Relaxed structures from a DFT study of an O vacancy holding one H in amorphous In-Ga oxide (In:Ga = 2:1)

They can include metastable forms and reference structures, such as a clean host or a free molecule. Learned potentials proposed many of the starting structures, and made any amorphous part.

A periodic cell (Ga24HIn48O107, charge -1), relaxed in HSE06:
180
Lattice="13.1928 0 0 0 13.1928 0 0 0 13.1928" pbc="T T T"
In 1.276 6.914 0.093
O 12.386 8.013 0.054
O 4.585 10.567 0.084
O 9.295 3.224 0.206
In 11.242 12.159 0.208
O 3.989 2.758 0.336
In 8.298 9.207 0.342
In 4.741 7.081 0.39
Ga 0.36 1.661 0.46
In 0.459 9.673 0.583
O 6.637 2.583 0.651
In 3.203 11.98 0.668
In 8.035 12.29 0.748
O 9.582 0.486 0.806
Ga 10.897 7.078 0.899
O 6.63 8 0.879
O 1.786 0.324 1.219
O 12.338 0.576 1.342
Ga 10.718 4.142 1.277
O 5.534 5.383 1.33
O 4.616 0.287 1.446
Ga 5.272 3.635 1.372
In 7.523 6.104 1.36
O 1.403 2.913 1.537
O 7.175 10.639 1.623
O 1.748 10.839 1.635
O 9.664 5.752 1.717
O 12.071 10.81 1.678
In 8.38 2.066 1.828
O 3.83 8.276 1.77
In 5.311 9.683 1.847
O 1.107 7.641 2.061
O 12.204 4.964 2.226
O 9.177 8.869 2.195
In 3.068 1.612 2.336
O 10.351 2.695 2.429
In 0.381 12.346 2.426
O 7.368 0.222 2.485
Ga 0.37 3.859 2.727
O 11.366 7.63 2.657
O 4.229 11.36 2.799
O 4.367 3.195 2.938
In 10.877 9.786 3.014
Ga 5.593 12.737 2.998
Ga 11.408 1.374 3.207
O 7.408 3.079 3.37
O 7.485 6.402 3.356
In 2.716 7.844 3.499
O 1.459 5.05 3.609
In 13.017 6.661 3.558
O 12.84 2.489 3.744
In 9.649 6.432 3.724
In 7.948 9.743 3.695
O 9.389 11.209 3.726
O 6.024 8.904 3.827
O 12.031 12.916 3.774
O 4.233 6.432 3.894
Ga 2.845 10.989 3.988
O 4.839 0.856 4.069
O 2.216 1.172 4.209
Ga 5.961 7.009 4.151
O 1.148 11.543 4.2
Ga 5.854 2.441 4.302
O 6.532 11.661 4.298
O 9.809 1.274 4.423
In 3.451 4.574 4.378
In 8.339 12.862 4.447
O 9.538 4.56 4.613
Ga 8.693 2.893 4.749
O 3.365 9.413 4.739
O 11.863 9.771 4.815
O 1.079 7.686 4.908
O 9.169 8.113 4.879
O 5.318 3.932 5.208
O 11.471 6.413 5.184
O 7.184 1.485 5.316
Ga 3.444 0.488 5.436
In 12.576 11.636 5.368
In 0.76 2.181 5.481
In 5.456 10.319 5.512
O 3.569 11.829 5.581
O 2.395 3.558 5.893
O 6.486 6.85 5.922
In 10.917 8.375 6.116
O 7.465 9.667 6.091
In 10.878 4.595 6.157
Ga 7.918 7.88 6.327
O 12.243 2.999 6.444
O 9.293 2.86 6.509
O 8.84 12.77 6.54
O 12.195 0.098 6.604
In 10.365 1.033 6.555
O 4.457 1.267 6.757
O 3.851 6.123 6.751
Ga 0.967 7.55 6.766
O 1.841 0.978 6.877
In 5.605 5.028 6.9
In 6.468 0.71 7.095
In 2.604 10.622 7.122
O 0.556 11.153 7.209
In 1.998 5.221 7.321
O 4.605 9.726 7.316
O 10.45 10.189 7.263
O 6.383 11.826 7.335
Ga 3.087 2.388 7.536
O 9.294 7.573 7.508
O 12.511 8.156 7.509
In 8.46 10.955 7.486
H 12.766 5.356 7.669
O 2.095 8.705 7.89
O 4.364 3.677 8.049
O 7.296 4.793 7.983
In 4.102 7.757 7.979
O 10.561 4.515 8.246
In 0.472 13.124 8.169
O 1.555 3.449 8.297
In 12.159 10.125 8.371
In 12.069 3.014 8.532
In 8.733 3.312 8.516
O 3.484 11.898 8.546
O 10.353 1.684 8.614
Ga 5.205 11.199 8.626
O 7.298 1.72 8.662
O 5.933 7.192 8.752
In 12.095 5.971 9.142
Ga 9.255 8.184 9.25
O 8.048 9.701 9.156
O 13.056 1.474 9.407
O 12.06 12.003 9.437
O 3.232 1.57 9.528
Ga 6.975 5.711 9.552
O 3.031 6.87 9.656
O 8.899 12.249 9.94
O 5.671 12.587 9.914
In 10.643 0.255 10.019
In 4.719 3.132 9.961
O 4.995 10.004 10.04
O 10.553 6.956 10.081
O 0.087 9.718 10.108
O 1.464 12.514 10.066
Ga 3.285 12.975 10.062
In 1.431 2.668 10.19
In 1.623 8.264 10.204
O 12.59 4.129 10.328
O 8.413 4.448 10.324
O 7.994 7.173 10.299
O 10.344 9.531 10.282
In 7.377 0.543 10.402
In 6.32 8.48 10.405
O 5.557 4.971 10.519
O 0.006 7.019 10.555
Ga 0.142 11.503 10.748
Ga 8.882 10.611 10.809
O 3.035 4.096 10.87
Ga 3.973 5.933 10.96
O 6.059 2.16 11.192
O 8.969 1.707 11.255
In 11.712 8.338 11.307
In 9.309 6.03 11.583
O 4.993 7.412 11.595
In 5.526 11.289 11.639
O 7.352 9.926 11.72
O 11.364 0.44 11.901
O 3.814 12.869 11.883
In 7.646 3.405 12.009
Ga 12.393 4.356 12.124
O 1.249 2.214 12.158
O 1.701 8.679 12.291
O 6.775 12.89 12.418
O 12.903 11.211 12.453
Ga 10.264 1.749 12.68
O 7.692 5.39 12.679
In 5.209 1.136 12.823
O 11.038 5.458 12.771
O 3.151 5.921 12.8
O 9.745 7.825 12.779
O 9.468 11.064 12.778
In 2.393 3.881 12.892
O 0.659 5.021 12.952
O 11.878 2.887 13.177

A periodic cell (Ga24HIn48O107, charge +1), relaxed in r2SCAN:
180
Lattice="13.1928 0 0 0 13.1928 0 0 0 13.1928" pbc="T T T"
In 1.192 6.946 0.03
O 9.25 3.259 0.118
O 12.438 8.094 0.136
O 4.554 10.481 0.096
O 3.901 2.78 0.27
In 11.307 12.197 0.291
In 4.669 7.184 0.395
In 8.334 9.241 0.353
Ga 0.261 1.711 0.464
O 6.575 2.63 0.605
In 3.212 11.971 0.662
In 8.059 12.336 0.72
O 9.591 0.534 0.822
In 0.561 9.714 0.838
Ga 10.939 7.078 0.887
O 6.628 8.053 0.858
O 1.7 0.329 1.078
Ga 10.681 4.217 1.176
O 5.491 5.42 1.229
Ga 5.198 3.678 1.335
In 7.48 6.122 1.271
O 4.588 0.3 1.43
O 12.289 0.692 1.562
O 1.295 2.909 1.559
O 9.619 5.815 1.638
O 7.212 10.701 1.625
In 8.328 2.159 1.805
O 3.863 8.27 1.909
In 5.367 9.691 1.884
O 1.889 10.912 1.936
O 12.165 10.972 1.873
O 12.177 5.138 2.069
O 1.088 7.801 2.105
In 3.02 1.664 2.186
O 9.145 8.916 2.242
O 10.307 2.801 2.348
O 7.367 0.289 2.468
Ga 0.35 4.057 2.616
O 11.338 7.694 2.63
In 0.488 12.566 2.646
O 4.305 3.214 2.912
O 4.335 11.341 2.852
In 10.893 9.778 3.029
Ga 5.615 12.764 2.981
Ga 11.39 1.575 3.201
O 7.304 3.159 3.343
O 7.426 6.405 3.302
O 1.497 5.225 3.454
In 12.993 6.786 3.568
In 2.7 7.752 3.592
In 9.581 6.467 3.665
In 7.984 9.822 3.775
Ga 2.749 10.915 3.822
O 9.514 11.277 3.82
O 12.595 3.009 3.871
O 6.024 8.949 3.874
O 2.143 0.877 3.964
O 4.215 6.385 4.043
O 4.857 0.865 4.081
Ga 5.936 7.037 4.133
O 12.417 0.287 4.192
Ga 5.761 2.515 4.258
O 6.622 11.722 4.299
O 9.795 1.378 4.41
O 9.514 4.517 4.407
O 1.053 11.459 4.353
In 8.375 12.944 4.426
In 3.277 4.544 4.466
Ga 8.551 2.965 4.791
O 3.169 9.406 4.789
O 11.878 9.611 4.848
O 9.149 8.095 4.898
O 11.477 6.326 5.031
O 1.108 7.444 5.143
In 0.6 1.805 5.219
Ga 3.423 0.416 5.309
O 7.147 1.643 5.347
O 5.144 3.905 5.275
In 11.217 4.218 5.475
In 5.463 10.416 5.483
In 12.463 11.503 5.458
O 3.593 11.78 5.481
O 2.192 3.236 5.705
O 6.418 6.881 5.931
O 7.491 9.696 6.101
In 10.909 8.222 6.166
Ga 7.889 7.888 6.342
O 12.113 2.504 6.406
O 9.367 3.057 6.507
In 10.372 1.097 6.576
O 8.732 12.884 6.566
O 4.301 1.245 6.717
O 1.671 0.807 6.809
In 5.457 5.132 6.869
O 3.595 6.139 6.949
In 2.543 10.512 6.911
O 11.814 12.844 6.895
In 6.348 0.665 7
Ga 1.016 7.465 6.965
H 12.906 5.141 7.079
O 4.599 9.701 7.239
Ga 2.858 2.381 7.292
O 10.42 10.043 7.313
O 0.504 10.984 7.257
O 6.303 11.795 7.306
O 12.018 4.98 7.455
O 9.263 7.458 7.501
In 8.485 11.008 7.493
O 12.48 8.001 7.683
O 7.14 4.669 7.928
O 4.029 3.751 8.01
In 4.162 7.826 8.02
O 2.113 8.647 7.962
In 0.361 12.95 8.13
In 8.549 3.165 8.448
In 12.278 3.036 8.464
O 1.37 3.181 8.451
In 2.325 5.147 8.465
In 12.08 10.096 8.519
O 3.358 11.712 8.542
O 7.066 1.68 8.644
O 10.319 1.916 8.638
Ga 5.123 11.091 8.571
O 5.984 7.149 8.726
In 12.467 6.246 9.185
Ga 9.351 8.202 9.191
O 8.094 9.692 9.156
O 12.785 1.288 9.403
Ga 7.056 5.687 9.477
O 3.383 1.449 9.585
O 12.063 11.948 9.602
O 3.103 6.885 9.736
In 4.76 3.073 9.823
O 8.935 12.274 9.852
O 5.55 12.503 9.892
In 10.708 0.373 10.002
O 10.707 7.008 10.019
O 4.981 9.888 10.008
Ga 3.465 12.839 10.028
In 1.434 1.875 10.187
O 12.283 4.315 10.187
O 8.519 4.436 10.171
O 8.1 7.147 10.22
O 10.428 9.581 10.25
O 0.203 9.784 10.2
O 1.486 12.732 10.177
In 7.34 0.479 10.378
In 1.803 8.427 10.387
In 6.447 8.468 10.38
O 5.669 4.889 10.472
O 3.086 4.244 10.645
O 0.203 7.122 10.827
Ga 8.95 10.658 10.795
Ga 0.209 11.566 10.871
Ga 4.14 5.92 11.001
O 8.959 1.66 11.2
O 6.06 2.137 11.151
In 11.734 8.42 11.403
In 9.41 6.037 11.502
O 5.125 7.391 11.601
O 7.404 9.954 11.703
In 5.526 11.197 11.656
In 7.611 3.453 11.915
O 3.828 12.805 11.913
O 11.413 0.462 11.956
Ga 12.387 4.338 12.014
O 1.117 2.309 12.115
O 6.763 12.859 12.371
O 1.856 8.794 12.487
O 7.728 5.445 12.554
O 13.054 11.268 12.615
Ga 10.221 1.756 12.655
In 2.385 3.936 12.656
O 11.07 5.481 12.732
O 3.136 5.971 12.743
O 9.827 7.885 12.735
In 5.204 1.14 12.796
O 9.538 11.092 12.765
O 0.639 5.01 12.891
O 11.849 2.905 13.124

A periodic cell (Ga24HIn48O107, charge +1), relaxed in HSE06:
180
Lattice="13.1928 0 0 0 13.1928 0 0 0 13.1928" pbc="T T T"
O 9.241 3.255 0.149
In 1.211 6.934 0.127
O 4.568 10.504 0.099
O 12.43 8.076 0.153
O 3.891 2.797 0.258
In 11.294 12.196 0.259
In 4.699 7.147 0.413
In 8.332 9.237 0.353
Ga 0.247 1.728 0.454
O 6.568 2.618 0.616
In 3.229 11.982 0.675
In 8.051 12.326 0.725
O 9.566 0.529 0.811
In 0.539 9.73 0.791
Ga 10.935 7.06 0.914
O 6.646 8.035 0.858
O 1.705 0.333 1.089
Ga 10.677 4.198 1.176
O 5.516 5.402 1.248
Ga 5.19 3.666 1.333
In 7.497 6.115 1.28
O 4.581 0.324 1.436
O 12.282 0.681 1.523
O 1.276 2.911 1.552
O 7.202 10.686 1.613
O 9.625 5.803 1.662
In 8.323 2.14 1.812
O 12.148 10.963 1.839
O 3.888 8.247 1.905
In 5.356 9.689 1.875
O 1.875 10.906 1.885
O 12.18 5.127 2.047
O 1.099 7.779 2.128
In 3.002 1.671 2.179
O 9.159 8.928 2.227
O 10.308 2.777 2.351
O 7.371 0.269 2.477
Ga 0.339 4.047 2.624
O 11.341 7.688 2.65
In 0.468 12.55 2.593
O 4.323 11.352 2.83
O 4.3 3.199 2.907
In 10.892 9.78 3.023
Ga 5.614 12.766 2.984
Ga 11.39 1.568 3.209
O 7.435 6.4 3.305
O 7.324 3.118 3.37
O 1.494 5.202 3.452
In 12.997 6.778 3.575
In 2.717 7.752 3.593
In 9.585 6.437 3.688
In 7.979 9.811 3.743
Ga 2.751 10.92 3.813
O 9.486 11.262 3.795
O 12.59 3.008 3.881
O 6.034 8.941 3.868
O 2.167 0.92 3.982
O 4.215 6.375 4.046
O 4.879 0.857 4.101
Ga 5.94 7.027 4.134
O 12.441 0.292 4.154
Ga 5.777 2.499 4.277
O 1.053 11.473 4.293
O 6.61 11.707 4.295
O 9.796 1.358 4.427
In 3.279 4.526 4.442
O 9.527 4.495 4.436
In 8.373 12.919 4.441
O 3.191 9.411 4.75
Ga 8.571 2.932 4.809
O 11.853 9.651 4.85
O 9.163 8.08 4.892
O 11.483 6.313 5.029
O 1.117 7.434 5.12
In 0.604 1.811 5.217
Ga 3.431 0.421 5.306
O 5.134 3.893 5.27
O 7.151 1.62 5.381
In 12.507 11.516 5.442
In 11.23 4.214 5.487
In 5.473 10.407 5.482
O 3.579 11.781 5.48
O 2.182 3.26 5.708
O 6.432 6.864 5.926
O 7.499 9.688 6.091
In 10.911 8.238 6.16
Ga 7.895 7.88 6.323
O 12.114 2.51 6.412
O 9.363 3.038 6.531
O 8.793 12.833 6.549
In 10.374 1.091 6.591
O 4.284 1.247 6.727
O 1.657 0.83 6.814
In 5.452 5.114 6.861
Ga 1.031 7.463 6.941
In 2.572 10.535 6.945
O 11.846 12.863 6.852
In 6.315 0.676 7.025
O 3.631 6.141 6.975
H 12.938 5.129 7.097
O 4.62 9.717 7.243
O 0.531 11.009 7.232
Ga 2.842 2.402 7.285
O 10.451 10.02 7.348
O 6.326 11.813 7.312
O 12.044 4.973 7.449
O 9.26 7.476 7.494
In 8.51 10.98 7.464
O 12.49 7.99 7.656
O 7.115 4.665 7.939
O 2.139 8.65 7.877
O 4.012 3.749 8.023
In 4.16 7.839 8.017
In 0.357 12.961 8.113
In 2.307 5.165 8.438
In 12.284 3.035 8.47
O 1.369 3.18 8.47
In 8.539 3.165 8.459
In 12.134 10.079 8.511
O 7.113 1.648 8.641
Ga 5.154 11.109 8.581
O 3.391 11.725 8.559
O 10.323 1.907 8.652
O 5.971 7.185 8.748
In 12.417 6.254 9.163
Ga 9.339 8.208 9.188
O 8.133 9.722 9.157
O 12.786 1.284 9.392
Ga 7.026 5.698 9.475
O 3.388 1.469 9.64
O 12.082 11.943 9.574
O 3.079 6.933 9.744
In 4.713 3.115 9.859
O 8.955 12.301 9.922
O 5.563 12.524 9.905
In 10.729 0.354 9.985
O 10.655 6.986 10.007
O 5.032 9.921 10.02
Ga 3.485 12.858 10.04
O 0.328 9.846 10.111
In 1.427 1.858 10.187
O 12.261 4.329 10.174
O 8.486 4.44 10.169
O 8.078 7.156 10.223
O 1.5 12.758 10.165
O 10.45 9.569 10.281
In 7.343 0.494 10.395
In 1.765 8.401 10.433
In 6.435 8.466 10.41
O 5.63 4.927 10.464
O 3.063 4.293 10.649
O 0.113 7.174 10.773
Ga 8.965 10.657 10.799
Ga 0.238 11.57 10.839
Ga 4.109 5.956 11.003
O 8.907 1.709 11.228
O 6.037 2.161 11.152
In 11.649 8.349 11.446
In 9.376 6.022 11.497
O 5.101 7.41 11.623
O 7.419 9.949 11.703
In 5.541 11.212 11.664
O 11.368 0.468 11.94
In 7.612 3.438 11.926
O 3.838 12.806 11.924
Ga 12.367 4.36 12.003
O 1.114 2.314 12.107
O 6.759 12.868 12.386
O 1.815 8.758 12.51
In 2.372 3.945 12.639
O 7.726 5.421 12.571
O 13.03 11.267 12.572
Ga 10.193 1.756 12.653
O 11.042 5.482 12.722
In 5.197 1.147 12.795
O 0.64 5.041 12.834
O 3.136 5.971 12.777
O 9.816 7.861 12.752
O 9.533 11.086 12.787
O 11.838 2.916 13.104

A periodic cell (Ga24HIn48O107, charge +1), relaxed in r2SCAN:
180
Lattice="13.1928 0 0 0 13.1928 0 0 0 13.1928" pbc="T T T"
O 9.273 3.255 0.105
In 1.226 6.936 0.126
O 12.44 8.07 0.134
O 4.544 10.444 0.085
O 3.944 2.776 0.22
In 11.308 12.205 0.277
In 4.699 7.162 0.39
In 8.339 9.237 0.356
Ga 0.291 1.683 0.455
O 6.594 2.606 0.584
In 3.208 11.947 0.657
In 8.05 12.335 0.704
O 9.594 0.525 0.802
In 0.533 9.725 0.815
Ga 10.948 7.064 0.905
O 6.634 8.043 0.86
O 1.711 0.307 1.078
Ga 10.694 4.205 1.194
Ga 5.221 3.665 1.288
O 5.482 5.419 1.308
In 7.485 6.107 1.297
O 4.595 0.283 1.408
O 12.298 0.661 1.524
O 1.392 2.922 1.464
O 7.211 10.691 1.615
O 9.62 5.801 1.656
In 8.341 2.146 1.791
O 12.156 10.951 1.849
O 3.9 8.207 1.944
In 5.364 9.682 1.886
O 1.885 10.888 1.928
O 12.191 5.137 2.098
O 1.057 7.812 2.14
In 3.037 1.63 2.184
O 9.153 8.91 2.243
O 7.366 0.288 2.45
O 10.293 2.806 2.365
Ga 0.397 4.037 2.53
O 11.341 7.669 2.657
In 0.487 12.561 2.651
O 4.334 11.336 2.843
O 4.334 3.195 2.872
In 10.902 9.77 3.03
Ga 5.611 12.775 2.978
Ga 11.413 1.573 3.176
O 7.326 3.171 3.325
O 1.56 5.227 3.34
O 7.419 6.429 3.315
In 12.979 6.723 3.611
In 2.653 7.776 3.583
O 12.756 2.84 3.661
In 9.585 6.49 3.677
In 7.99 9.832 3.767
Ga 2.751 10.934 3.823
O 9.519 11.278 3.805
O 2.137 0.859 3.942
O 6.019 8.974 3.897
O 4.839 0.875 4.074
O 12.369 0.226 4.173
Ga 5.785 2.512 4.25
O 4.176 6.459 4.246
Ga 5.946 7.074 4.154
In 3.3 4.487 4.328
O 6.633 11.736 4.279
O 9.796 1.383 4.394
O 1.058 11.463 4.359
In 8.389 12.95 4.419
O 9.531 4.566 4.471
Ga 8.594 2.974 4.746
O 3.099 9.411 4.799
O 11.899 9.629 4.841
O 9.149 8.133 4.896
O 11.465 6.405 5.114
In 0.582 1.841 5.193
O 5.158 3.938 5.241
O 1.137 7.329 5.186
Ga 3.385 0.433 5.335
O 7.152 1.63 5.308
In 12.444 11.532 5.449
In 5.499 10.479 5.508
O 3.608 11.793 5.479
O 2.221 3.254 5.627
In 11.019 4.442 5.868
H 3.783 6.661 5.894
O 6.481 6.87 5.932
O 7.502 9.729 6.125
In 10.919 8.274 6.174
O 12.096 2.616 6.332
Ga 7.91 7.926 6.35
In 10.389 1.129 6.54
O 9.289 3.032 6.508
O 8.748 12.89 6.557
O 1.699 0.819 6.737
O 4.31 1.317 6.707
O 3.761 6.377 6.843
In 5.53 5.133 6.86
In 2.521 10.485 6.869
O 11.849 12.906 6.88
In 6.363 0.696 6.982
Ga 0.998 7.39 7.015
Ga 2.861 2.462 7.23
O 4.584 9.727 7.215
O 0.502 10.99 7.249
O 10.461 10.102 7.295
O 6.294 11.827 7.293
O 9.278 7.5 7.51
In 8.513 11.033 7.521
O 12.478 7.975 7.699
O 11.361 4.86 7.852
O 3.975 3.916 7.992
O 7.142 4.649 7.981
O 2.101 8.63 7.978
In 0.394 12.967 8.1
In 4.181 7.959 8.213
O 1.379 3.137 8.382
In 12.233 3.062 8.447
In 8.585 3.169 8.484
In 12.104 10.084 8.527
Ga 5.101 11.117 8.548
O 3.337 11.726 8.524
O 7.065 1.691 8.638
O 10.294 1.871 8.617
In 2.164 5.133 8.569
O 5.974 7.116 8.746
In 12.326 6.155 9.126
Ga 9.341 8.173 9.226
O 8.098 9.677 9.166
O 12.777 1.298 9.346
Ga 7.038 5.666 9.527
O 3.379 1.47 9.594
O 12.071 11.945 9.586
O 3.088 6.868 9.744
In 4.724 3.094 9.795
O 8.927 12.255 9.824
O 4.961 9.834 9.938
O 5.545 12.471 9.89
In 10.718 0.351 9.965
Ga 3.434 12.852 10.015
O 10.65 6.983 10.078
In 1.402 1.922 10.156
O 8.502 4.426 10.212
O 0.205 9.796 10.216
O 1.474 12.758 10.153
O 12.538 4.244 10.253
O 8.077 7.127 10.255
O 10.432 9.566 10.252
In 7.331 0.473 10.357
In 1.734 8.381 10.39
In 6.465 8.465 10.401
O 5.633 4.875 10.505
O 3.016 4.247 10.628
O 0.136 7.085 10.722
Ga 8.954 10.651 10.796
Ga 0.211 11.585 10.86
Ga 4.114 5.908 11.018
O 6.035 2.127 11.12
O 8.936 1.655 11.198
In 11.723 8.367 11.397
In 9.384 6.013 11.554
O 5.107 7.395 11.591
In 5.502 11.176 11.639
O 7.389 9.955 11.704
O 11.403 0.463 11.922
In 7.606 3.413 11.92
O 3.817 12.768 11.897
O 1.14 2.268 12.103
Ga 12.426 4.342 12.053
O 6.752 12.84 12.351
O 1.831 8.752 12.49
Ga 10.23 1.755 12.635
O 7.688 5.414 12.584
O 13.075 11.302 12.61
In 2.373 3.906 12.676
O 9.533 11.087 12.747
In 5.193 1.119 12.761
O 11.078 5.467 12.75
O 3.159 5.942 12.759
O 9.817 7.865 12.761
O 0.654 5.022 12.972
O 11.878 2.901 13.155

A periodic cell (Ga24HIn48O107, charge +1), relaxed in HSE06:
180
Lattice="13.1928 0 0 0 13.1928 0 0 0 13.1928" pbc="T T T"
O 9.26 3.248 0.134
O 4.561 10.474 0.093
O 3.932 2.799 0.198
In 1.235 6.922 0.227
O 12.421 8.049 0.165
In 11.296 12.2 0.233
Ga 0.277 1.698 0.438
In 4.715 7.135 0.423
In 8.326 9.232 0.357
O 6.582 2.6 0.597
In 3.223 11.961 0.666
In 8.042 12.324 0.709
O 9.571 0.516 0.788
In 0.507 9.741 0.768
Ga 10.933 7.038 0.941
O 6.644 8.028 0.875
O 1.713 0.316 1.08
Ga 10.684 4.179 1.197
Ga 5.205 3.657 1.288
O 5.5 5.403 1.323
In 7.493 6.101 1.31
O 4.584 0.312 1.414
O 1.375 2.927 1.442
O 12.293 0.645 1.473
O 7.201 10.679 1.608
O 9.618 5.781 1.684
In 8.331 2.126 1.796
O 12.137 10.938 1.807
In 5.352 9.687 1.886
O 1.867 10.888 1.868
O 3.913 8.2 1.953
O 12.191 5.119 2.085
In 3.016 1.64 2.177
O 1.06 7.784 2.178
O 9.167 8.923 2.224
O 10.289 2.773 2.369
O 7.368 0.272 2.454
Ga 0.388 4.018 2.536
In 0.464 12.541 2.589
O 11.331 7.654 2.684
O 4.321 11.351 2.821
O 4.319 3.184 2.868
In 10.901 9.771 3.022
Ga 5.609 12.782 2.98
Ga 11.412 1.553 3.177
O 1.557 5.19 3.338
O 7.424 6.432 3.321
O 7.342 3.129 3.352
In 12.974 6.702 3.616
In 2.661 7.78 3.596
O 12.758 2.813 3.654
In 9.583 6.462 3.703
In 7.987 9.821 3.734
Ga 2.759 10.945 3.819
O 9.492 11.263 3.779
O 6.028 8.98 3.907
O 2.161 0.912 3.961
O 12.373 0.205 4.122
O 4.86 0.869 4.094
O 4.18 6.452 4.238
Ga 5.951 7.078 4.162
Ga 5.8 2.493 4.268
In 3.298 4.476 4.322
O 1.067 11.492 4.292
O 6.63 11.731 4.272
O 9.794 1.363 4.416
In 8.393 12.926 4.439
O 9.536 4.545 4.494
Ga 8.61 2.942 4.765
O 3.077 9.42 4.779
O 11.873 9.668 4.838
O 9.159 8.124 4.89
O 11.462 6.393 5.12
In 0.592 1.858 5.193
O 5.151 3.922 5.234
O 1.137 7.29 5.158
Ga 3.389 0.441 5.335
O 7.154 1.608 5.347
In 12.488 11.55 5.419
In 5.544 10.502 5.544
O 3.61 11.797 5.476
O 2.211 3.283 5.645
In 11.017 4.435 5.883
H 3.825 6.633 5.865
O 6.496 6.858 5.934
O 7.528 9.729 6.132
In 10.927 8.281 6.166
O 12.101 2.624 6.336
Ga 7.92 7.923 6.337
O 9.292 3.022 6.532
O 8.816 12.835 6.547
In 10.394 1.125 6.557
O 1.692 0.838 6.734
O 4.294 1.324 6.717
In 5.531 5.102 6.846
O 3.799 6.355 6.813
O 11.879 12.924 6.834
In 2.556 10.495 6.879
In 6.325 0.709 7.01
Ga 1.02 7.381 6.981
Ga 2.85 2.481 7.234
O 4.616 9.737 7.228
O 0.536 11.017 7.2
O 10.511 10.062 7.345
O 6.304 11.845 7.295
O 9.278 7.514 7.507
In 8.57 11.005 7.507
O 12.502 7.953 7.667
O 11.384 4.856 7.845
O 2.141 8.616 7.848
O 3.961 3.919 8.01
O 7.114 4.642 7.996
In 0.395 12.974 8.071
In 4.165 7.942 8.165
O 1.377 3.124 8.411
In 12.239 3.067 8.456
In 8.575 3.163 8.498
In 12.198 10.055 8.51
O 3.367 11.739 8.533
O 7.114 1.656 8.636
O 10.295 1.865 8.634
In 2.136 5.127 8.583
Ga 5.127 11.132 8.564
O 5.945 7.148 8.774
In 12.285 6.173 9.117
Ga 9.329 8.178 9.225
O 8.143 9.707 9.17
O 12.772 1.291 9.324
Ga 7.005 5.677 9.528
O 3.387 1.497 9.636
O 12.105 11.929 9.552
In 4.678 3.142 9.839
O 3.073 6.941 9.763
In 10.751 0.321 9.936
O 8.954 12.275 9.884
O 5.558 12.503 9.899
O 5.012 9.886 9.973
Ga 3.468 12.875 10.016
O 10.591 6.951 10.075
O 0.436 9.899 10.064
O 1.498 12.805 10.141
In 1.393 1.88 10.157
O 12.506 4.275 10.246
O 8.463 4.427 10.213
O 8.048 7.137 10.256
O 10.461 9.549 10.292
In 7.339 0.485 10.374
In 6.441 8.465 10.427
O 5.594 4.917 10.508
In 1.718 8.368 10.465
O 2.991 4.314 10.629
O 0.041 7.181 10.669
Ga 8.975 10.648 10.805
Ga 0.262 11.592 10.818
Ga 4.088 5.959 11.029
O 6.013 2.152 11.12
O 8.88 1.7 11.226
In 11.605 8.283 11.466
In 9.342 5.989 11.55
O 5.089 7.42 11.632
In 5.519 11.196 11.649
O 7.406 9.947 11.705
O 11.358 0.469 11.899
In 7.596 3.402 11.936
O 3.828 12.775 11.903
Ga 12.402 4.357 12.047
O 1.122 2.287 12.086
O 6.749 12.852 12.365
O 1.793 8.717 12.537
O 13.038 11.278 12.545
Ga 10.195 1.75 12.629
O 7.682 5.392 12.607
In 2.355 3.92 12.66
O 11.046 5.466 12.744
In 5.186 1.13 12.759
O 3.154 5.949 12.793
O 9.793 7.832 12.785
O 9.527 11.079 12.766
O 0.651 5.055 12.915
O 11.861 2.909 13.14
